Relaxed structures from a DFT study of SiCl4 adsorbed on bare Pt(111)

They can include metastable forms and reference structures, such as a clean host or a free molecule. Learned potentials proposed many of the starting structures, and made any amorphous part.

A slab (Cl4Pt64Si), relaxed in r2SCAN+rVV10 with the first 32 atoms held:
69
Lattice="11.1024 0 0 -5.5512 9.615 0 0 0 28" pbc="T T F"
Pt 0 1.603 5
Pt 2.776 1.603 5
Pt 5.551 1.603 5
Pt 8.327 1.603 5
Pt -1.388 4.006 5
Pt 1.388 4.006 5
Pt 4.163 4.006 5
Pt 6.939 4.006 5
Pt -2.776 6.41 5
Pt 0 6.41 5
Pt 2.776 6.41 5
Pt 5.551 6.41 5
Pt -4.163 8.814 5
Pt -1.388 8.814 5
Pt 1.388 8.814 5
Pt 4.163 8.814 5
Pt 1.388 0.801 7.266
Pt 4.163 0.801 7.266
Pt 6.939 0.801 7.266
Pt 9.715 0.801 7.266
Pt 0 3.205 7.266
Pt 2.776 3.205 7.266
Pt 5.551 3.205 7.266
Pt 8.327 3.205 7.266
Pt -1.388 5.609 7.266
Pt 1.388 5.609 7.266
Pt 4.163 5.609 7.266
Pt 6.939 5.609 7.266
Pt -2.776 8.012 7.266
Pt 0 8.012 7.266
Pt 2.776 8.012 7.266
Pt 5.551 8.012 7.266
Pt -1.385 2.399 9.495
Pt 1.386 2.399 9.495
Pt 4.16 2.396 9.499
Pt 6.943 2.396 9.499
Pt -2.773 4.815 9.533
Pt 0 4.819 9.539
Pt 2.774 4.815 9.533
Pt 5.551 4.802 9.503
Pt -4.142 7.197 9.531
Pt -1.377 7.199 9.54
Pt 1.377 7.199 9.54
Pt 4.143 7.197 9.532
Pt -2.775 9.605 9.502
Pt 0 9.609 9.495
Pt 2.775 9.605 9.502
Pt 5.552 9.599 9.493
Pt 0.001 1.575 11.792
Pt 2.779 1.584 11.791
Pt 5.552 1.591 11.79
Pt 8.326 1.584 11.791
Pt -1.383 3.937 11.78
Pt 1.385 3.937 11.78
Pt 4.173 3.968 11.778
Pt 6.931 3.968 11.778
Pt 5.552 6.394 11.772
Pt -4.174 8.82 11.785
Pt -1.387 8.834 11.775
Pt 1.389 8.835 11.775
Pt 4.176 8.82 11.785
Pt -2.774 6.394 11.869
Pt 0 6.385 11.914
Pt 2.775 6.395 11.869
Cl -2.5 6.39 14.197
Si -0.006 6.391 14.174
Cl 2.5 6.392 14.195
Cl 0 4.68 15.295
Cl -0.002 8.088 15.316

A slab (Cl4Pt64Si), relaxed in r2SCAN+rVV10 with the first 32 atoms held:
69
Lattice="11.1024 0 0 -5.5512 9.615 0 0 0 28" pbc="T T F"
Pt 0 1.603 5
Pt 2.776 1.603 5
Pt 5.551 1.603 5
Pt 8.327 1.603 5
Pt -1.388 4.006 5
Pt 1.388 4.006 5
Pt 4.163 4.006 5
Pt 6.939 4.006 5
Pt -2.776 6.41 5
Pt 0 6.41 5
Pt 2.776 6.41 5
Pt 5.551 6.41 5
Pt -4.163 8.814 5
Pt -1.388 8.814 5
Pt 1.388 8.814 5
Pt 4.163 8.814 5
Pt 1.388 0.801 7.266
Pt 4.163 0.801 7.266
Pt 6.939 0.801 7.266
Pt 9.715 0.801 7.266
Pt 0 3.205 7.266
Pt 2.776 3.205 7.266
Pt 5.551 3.205 7.266
Pt 8.327 3.205 7.266
Pt -1.388 5.609 7.266
Pt 1.388 5.609 7.266
Pt 4.163 5.609 7.266
Pt 6.939 5.609 7.266
Pt -2.776 8.012 7.266
Pt 0 8.012 7.266
Pt 2.776 8.012 7.266
Pt 5.551 8.012 7.266
Pt 0.001 -0.001 9.508
Pt 2.776 -0.001 9.513
Pt 5.551 -0.001 9.508
Pt 8.327 0.002 9.507
Pt 1.387 2.404 9.509
Pt 4.165 2.404 9.509
Pt 6.941 2.402 9.507
Pt 9.713 2.402 9.507
Pt -2.775 4.808 9.508
Pt 0 4.806 9.509
Pt 2.776 4.807 9.51
Pt 5.551 4.806 9.508
Pt -4.163 7.211 9.513
Pt -1.388 7.211 9.513
Pt 1.389 7.212 9.509
Pt 4.163 7.212 9.509
Pt -0.001 1.607 11.789
Pt 2.776 1.611 11.79
Pt 5.553 1.607 11.789
Pt 8.327 1.602 11.791
Pt -1.384 4.002 11.789
Pt 1.389 4.006 11.793
Pt 4.163 4.006 11.793
Pt 6.936 4.002 11.789
Pt -2.775 6.402 11.794
Pt 0.008 6.405 11.79
Pt 2.776 6.408 11.793
Pt 5.543 6.405 11.79
Pt -4.17 8.817 11.794
Pt -1.381 8.817 11.794
Pt 1.393 8.812 11.789
Pt 4.159 8.812 11.789
Cl -2.757 6.077 14.916
Cl -4.436 8.934 14.916
Cl -1.122 8.959 14.918
Si -2.772 7.99 15.587
Cl -2.773 7.988 17.606

A slab (Cl4Pt64Si), relaxed in r2SCAN+rVV10 with the first 32 atoms held:
69
Lattice="11.1024 0 0 -5.5512 9.615 0 0 0 28" pbc="T T F"
Pt 0 1.603 5
Pt 2.776 1.603 5
Pt 5.551 1.603 5
Pt 8.327 1.603 5
Pt -1.388 4.006 5
Pt 1.388 4.006 5
Pt 4.163 4.006 5
Pt 6.939 4.006 5
Pt -2.776 6.41 5
Pt 0 6.41 5
Pt 2.776 6.41 5
Pt 5.551 6.41 5
Pt -4.163 8.814 5
Pt -1.388 8.814 5
Pt 1.388 8.814 5
Pt 4.163 8.814 5
Pt 1.388 0.801 7.266
Pt 4.163 0.801 7.266
Pt 6.939 0.801 7.266
Pt 9.715 0.801 7.266
Pt 0 3.205 7.266
Pt 2.776 3.205 7.266
Pt 5.551 3.205 7.266
Pt 8.327 3.205 7.266
Pt -1.388 5.609 7.266
Pt 1.388 5.609 7.266
Pt 4.163 5.609 7.266
Pt 6.939 5.609 7.266
Pt -2.776 8.012 7.266
Pt 0 8.012 7.266
Pt 2.776 8.012 7.266
Pt 5.551 8.012 7.266
Pt 1.383 2.405 9.501
Pt 4.162 2.395 9.501
Pt 6.936 2.425 9.544
Pt 9.711 2.399 9.501
Pt 0 4.826 9.527
Pt 2.768 4.815 9.504
Pt 5.552 4.809 9.513
Pt 8.324 4.804 9.517
Pt -4.159 7.209 9.51
Pt 1.37 7.21 9.529
Pt 4.177 7.197 9.54
Pt -2.769 9.609 9.501
Pt 0.001 9.607 9.503
Pt 2.762 9.604 9.498
Pt 5.54 9.613 9.499
Pt -1.397 7.189 9.567
Pt 0.003 1.595 11.801
Pt 2.763 1.604 11.799
Pt 5.524 1.561 11.803
Pt 8.339 1.558 11.802
Pt 6.93 3.879 11.793
Pt -1.362 3.963 11.77
Pt 1.388 3.974 11.795
Pt 4.125 3.981 11.76
Pt 2.736 6.414 11.807
Pt -2.692 6.474 11.783
Pt 5.445 6.468 11.788
Pt 1.386 8.824 11.815
Pt 4.134 8.849 11.802
Pt -4.175 8.854 11.764
Pt -1.383 8.862 11.808
Pt 0.029 6.408 11.943
Cl 6.924 5.597 13.554
Si 0.086 6.319 14.187
Cl -0.775 4.588 14.916
Cl 2.005 6.361 14.945
Cl -0.919 7.878 15.074

A slab (Cl4Pt64Si), relaxed in rev-vdW-DF2 with the first 32 atoms held:
69
Lattice="11.1835 0 0 -5.5917 9.6852 0 0 0 28.2044" pbc="T T F"
Pt 0 1.615 5.037
Pt 2.796 1.615 5.037
Pt 5.591 1.615 5.037
Pt 8.388 1.615 5.037
Pt -1.398 4.035 5.037
Pt 1.398 4.035 5.037
Pt 4.193 4.035 5.037
Pt 6.99 4.035 5.037
Pt -2.796 6.457 5.037
Pt 0 6.457 5.037
Pt 2.796 6.457 5.037
Pt 5.592 6.457 5.037
Pt -4.193 8.878 5.037
Pt -1.398 8.878 5.037
Pt 1.398 8.878 5.037
Pt 4.193 8.878 5.037
Pt 1.398 0.807 7.319
Pt 4.193 0.807 7.319
Pt 6.99 0.807 7.319
Pt 9.786 0.807 7.319
Pt 0 3.228 7.319
Pt 2.796 3.228 7.319
Pt 5.592 3.228 7.319
Pt 8.388 3.228 7.319
Pt -1.398 5.65 7.319
Pt 1.398 5.65 7.319
Pt 4.193 5.65 7.319
Pt 6.99 5.65 7.319
Pt -2.796 8.07 7.319
Pt 0 8.07 7.319
Pt 2.796 8.07 7.319
Pt 5.592 8.07 7.319
Pt -0.002 0.007 9.569
Pt 5.594 0 9.586
Pt 8.39 0.002 9.57
Pt -1.394 2.434 9.567
Pt 1.416 2.415 9.607
Pt 4.194 2.418 9.582
Pt 6.973 2.412 9.61
Pt -2.789 4.843 9.571
Pt 2.787 4.843 9.573
Pt 5.598 4.846 9.569
Pt -0.005 4.856 9.596
Pt -4.186 7.259 9.57
Pt -1.383 7.277 9.631
Pt 1.384 7.253 9.595
Pt 4.192 7.265 9.57
Pt -2.791 9.681 9.578
Pt 4.199 4.076 11.844
Pt -4.231 8.863 11.848
Pt -0.04 1.616 11.883
Pt 8.431 1.62 11.883
Pt 2.7 1.669 11.871
Pt 5.693 1.677 11.876
Pt -1.405 4.027 11.89
Pt 1.38 4.06 11.889
Pt 7.012 4.072 11.884
Pt -2.829 6.426 11.887
Pt 2.824 6.466 11.875
Pt 5.587 6.462 11.881
Pt -1.409 8.777 11.865
Pt 1.449 8.873 11.854
Pt 4.203 8.875 11.882
Pt 0.017 6.43 12.022
Cl 4.198 0.824 13.662
Si 0.13 6.43 14.285
Cl 1.072 4.742 15.048
Cl 1.199 8.058 15.018
Cl -1.729 6.513 15.19

A slab (Cl4Pt64Si), relaxed in vdW-DF2 with the first 32 atoms held:
69
Lattice="11.6431 0 0 -5.8215 10.0832 0 0 0 29.3636" pbc="T T F"
Pt 0 1.681 5.243
Pt 2.911 1.681 5.243
Pt 5.821 1.681 5.243
Pt 8.732 1.681 5.243
Pt -1.456 4.201 5.243
Pt 1.456 4.201 5.243
Pt 4.366 4.201 5.243
Pt 7.277 4.201 5.243
Pt -2.911 6.722 5.243
Pt 0 6.722 5.243
Pt 2.911 6.722 5.243
Pt 5.821 6.722 5.243
Pt -4.366 9.243 5.243
Pt -1.456 9.243 5.243
Pt 1.456 9.243 5.243
Pt 4.366 9.243 5.243
Pt 1.456 0.84 7.62
Pt 4.366 0.84 7.62
Pt 7.277 0.84 7.62
Pt 10.188 0.84 7.62
Pt 0 3.361 7.62
Pt 2.911 3.361 7.62
Pt 5.821 3.361 7.62
Pt 8.732 3.361 7.62
Pt -1.456 5.882 7.62
Pt 1.456 5.882 7.62
Pt 4.366 5.882 7.62
Pt 7.277 5.882 7.62
Pt -2.911 8.402 7.62
Pt 0 8.402 7.62
Pt 2.911 8.402 7.62
Pt 5.821 8.402 7.62
Pt -0.002 0.014 9.954
Pt 5.82 0.003 9.981
Pt 8.734 0.006 9.954
Pt -1.448 2.548 9.953
Pt 1.478 2.518 10.003
Pt 4.365 2.514 9.979
Pt 7.253 2.509 10.014
Pt -2.9 5.044 9.958
Pt 2.895 5.045 9.958
Pt 5.831 5.046 9.955
Pt -0.012 5.076 10.008
Pt 1.425 7.545 10.002
Pt -4.35 7.559 9.955
Pt 4.358 7.567 9.956
Pt -2.898 10.077 9.976
Pt -1.428 7.578 10.054
Pt 4.367 4.263 12.319
Pt -1.467 9.083 12.349
Pt -4.419 9.228 12.327
Pt 1.527 9.237 12.322
Pt -0.058 1.691 12.382
Pt 8.798 1.694 12.381
Pt 2.765 1.769 12.353
Pt 5.974 1.776 12.364
Pt -1.466 4.201 12.398
Pt 1.421 4.248 12.376
Pt 7.306 4.261 12.383
Pt -2.966 6.682 12.385
Pt 2.945 6.744 12.37
Pt 5.81 6.737 12.374
Pt 4.378 9.245 12.378
Pt 0.032 6.686 12.674
Cl 4.376 0.852 14.193
Si 0.088 6.692 14.985
Cl 1.131 8.346 15.747
Cl 1.021 4.995 15.787
Cl -1.827 6.766 15.831

A slab (Cl4Pt64Si), relaxed in rev-vdW-DF2 with the first 32 atoms held:
69
Lattice="11.1835 0 0 -5.5917 9.6852 0 0 0 28.2044" pbc="T T F"
Pt 0 1.615 5.037
Pt 2.796 1.615 5.037
Pt 5.591 1.615 5.037
Pt 8.388 1.615 5.037
Pt -1.398 4.035 5.037
Pt 1.398 4.035 5.037
Pt 4.193 4.035 5.037
Pt 6.99 4.035 5.037
Pt -2.796 6.457 5.037
Pt 0 6.457 5.037
Pt 2.796 6.457 5.037
Pt 5.592 6.457 5.037
Pt -4.193 8.878 5.037
Pt -1.398 8.878 5.037
Pt 1.398 8.878 5.037
Pt 4.193 8.878 5.037
Pt 1.398 0.807 7.319
Pt 4.193 0.807 7.319
Pt 6.99 0.807 7.319
Pt 9.786 0.807 7.319
Pt 0 3.228 7.319
Pt 2.796 3.228 7.319
Pt 5.592 3.228 7.319
Pt 8.388 3.228 7.319
Pt -1.398 5.65 7.319
Pt 1.398 5.65 7.319
Pt 4.193 5.65 7.319
Pt 6.99 5.65 7.319
Pt -2.796 8.07 7.319
Pt 0 8.07 7.319
Pt 2.796 8.07 7.319
Pt 5.592 8.07 7.319
Pt 11.176 -0.001 9.569
Pt 1.395 2.423 9.57
Pt 4.193 2.414 9.569
Pt 6.989 2.441 9.61
Pt 9.785 2.418 9.57
Pt 5.594 4.844 9.582
Pt 8.387 4.841 9.585
Pt 0.002 4.861 9.595
Pt 2.79 4.85 9.573
Pt -1.403 7.245 9.632
Pt -4.189 7.262 9.579
Pt 1.383 7.262 9.596
Pt 4.207 7.252 9.608
Pt -2.789 9.681 9.57
Pt 0.002 9.679 9.571
Pt 2.786 9.676 9.567
Pt 4.16 4.011 11.844
Pt -4.201 8.919 11.848
Pt 0.005 1.609 11.882
Pt 2.787 1.617 11.881
Pt 5.569 1.578 11.884
Pt 8.402 1.575 11.883
Pt 6.985 3.917 11.876
Pt -1.369 3.996 11.853
Pt 1.401 4.006 11.875
Pt -2.715 6.518 11.867
Pt 2.764 6.461 11.89
Pt 5.495 6.512 11.871
Pt -1.39 8.924 11.887
Pt 1.4 8.89 11.889
Pt 4.171 8.913 11.883
Pt 0.03 6.456 12.022
Cl 6.979 5.639 13.663
Si 0.116 6.382 14.284
Cl 2.063 6.406 15.016
Cl -0.759 4.661 15.051
Cl -0.857 7.972 15.184

A slab (Cl4Pt64Si), relaxed in vdW-DF2 with the first 32 atoms held:
69
Lattice="11.6431 0 0 -5.8215 10.0832 0 0 0 29.3636" pbc="T T F"
Pt 0 1.681 5.243
Pt 2.911 1.681 5.243
Pt 5.821 1.681 5.243
Pt 8.732 1.681 5.243
Pt -1.456 4.201 5.243
Pt 1.456 4.201 5.243
Pt 4.366 4.201 5.243
Pt 7.277 4.201 5.243
Pt -2.911 6.722 5.243
Pt 0 6.722 5.243
Pt 2.911 6.722 5.243
Pt 5.821 6.722 5.243
Pt -4.366 9.243 5.243
Pt -1.456 9.243 5.243
Pt 1.456 9.243 5.243
Pt 4.366 9.243 5.243
Pt 1.456 0.84 7.62
Pt 4.366 0.84 7.62
Pt 7.277 0.84 7.62
Pt 10.188 0.84 7.62
Pt 0 3.361 7.62
Pt 2.911 3.361 7.62
Pt 5.821 3.361 7.62
Pt 8.732 3.361 7.62
Pt -1.456 5.882 7.62
Pt 1.456 5.882 7.62
Pt 4.366 5.882 7.62
Pt 7.277 5.882 7.62
Pt -2.911 8.402 7.62
Pt 0 8.402 7.62
Pt 2.911 8.402 7.62
Pt 5.821 8.402 7.62
Pt 1.443 2.527 9.956
Pt 4.363 2.511 9.955
Pt 7.272 2.548 10.013
Pt 10.179 2.517 9.954
Pt 5.823 5.047 9.979
Pt 8.725 5.042 9.981
Pt -0.004 5.079 10.003
Pt 2.896 5.054 9.958
Pt 4.377 7.545 10.005
Pt -4.358 7.554 9.977
Pt 1.416 7.557 10.006
Pt -2.903 10.072 9.955
Pt -0.001 10.073 9.958
Pt 2.888 10.063 9.953
Pt 5.805 10.078 9.955
Pt -1.459 7.531 10.054
Pt -1.423 4.144 12.322
Pt 4.305 4.172 12.319
Pt -2.785 6.813 12.349
Pt -4.388 9.298 12.327
Pt 5.775 1.628 12.382
Pt 8.745 1.618 12.38
Pt -0.004 1.671 12.379
Pt 2.883 1.686 12.374
Pt 7.262 4.024 12.363
Pt 1.445 4.162 12.37
Pt 2.844 6.73 12.376
Pt 5.665 6.805 12.356
Pt -1.458 9.313 12.385
Pt 1.442 9.254 12.398
Pt 4.319 9.289 12.383
Pt 0.039 6.713 12.674
Cl 7.262 5.868 14.194
Si 0.062 6.666 14.985
Cl -0.819 4.924 15.754
Cl 1.998 6.741 15.787
Cl -0.985 8.272 15.828

A slab (Pt64), relaxed in rev-vdW-DF2 with the first 32 atoms held:
64
Lattice="11.1835 0 0 -5.5917 9.6852 0 0 0 28.2044" pbc="T T F"
Pt 0 1.615 5.037
Pt 2.796 1.615 5.037
Pt 5.591 1.615 5.037
Pt 8.388 1.615 5.037
Pt -1.398 4.035 5.037
Pt 1.398 4.035 5.037
Pt 4.193 4.035 5.037
Pt 6.99 4.035 5.037
Pt -2.796 6.457 5.037
Pt 0 6.457 5.037
Pt 2.796 6.457 5.037
Pt 5.592 6.457 5.037
Pt -4.193 8.878 5.037
Pt -1.398 8.878 5.037
Pt 1.398 8.878 5.037
Pt 4.193 8.878 5.037
Pt 1.398 0.807 7.319
Pt 4.193 0.807 7.319
Pt 6.99 0.807 7.319
Pt 9.786 0.807 7.319
Pt 0 3.228 7.319
Pt 2.796 3.228 7.319
Pt 5.592 3.228 7.319
Pt 8.388 3.228 7.319
Pt -1.398 5.65 7.319
Pt 1.398 5.65 7.319
Pt 4.193 5.65 7.319
Pt 6.99 5.65 7.319
Pt -2.796 8.07 7.319
Pt 0 8.07 7.319
Pt 2.796 8.07 7.319
Pt 5.592 8.07 7.319
Pt 0 0 9.578
Pt 2.796 0 9.578
Pt 5.592 0 9.578
Pt 8.388 0 9.578
Pt -1.397 2.422 9.578
Pt 1.398 2.421 9.578
Pt 4.194 2.421 9.578
Pt 6.99 2.421 9.577
Pt -2.795 4.842 9.578
Pt 0 4.842 9.578
Pt 2.796 4.842 9.578
Pt 5.593 4.842 9.578
Pt -4.193 7.263 9.578
Pt -1.398 7.264 9.577
Pt 1.398 7.263 9.578
Pt 4.194 7.264 9.578
Pt 0 1.615 11.872
Pt 2.795 1.615 11.869
Pt 5.594 1.615 11.869
Pt 8.389 1.615 11.872
Pt -1.397 4.036 11.872
Pt 1.398 4.036 11.872
Pt 4.195 4.036 11.871
Pt 6.991 4.036 11.872
Pt -2.795 6.456 11.872
Pt 0 6.456 11.87
Pt 2.797 6.457 11.872
Pt 5.592 6.457 11.872
Pt -4.194 8.878 11.872
Pt -1.397 8.877 11.869
Pt 1.399 8.878 11.871
Pt 4.195 8.878 11.873
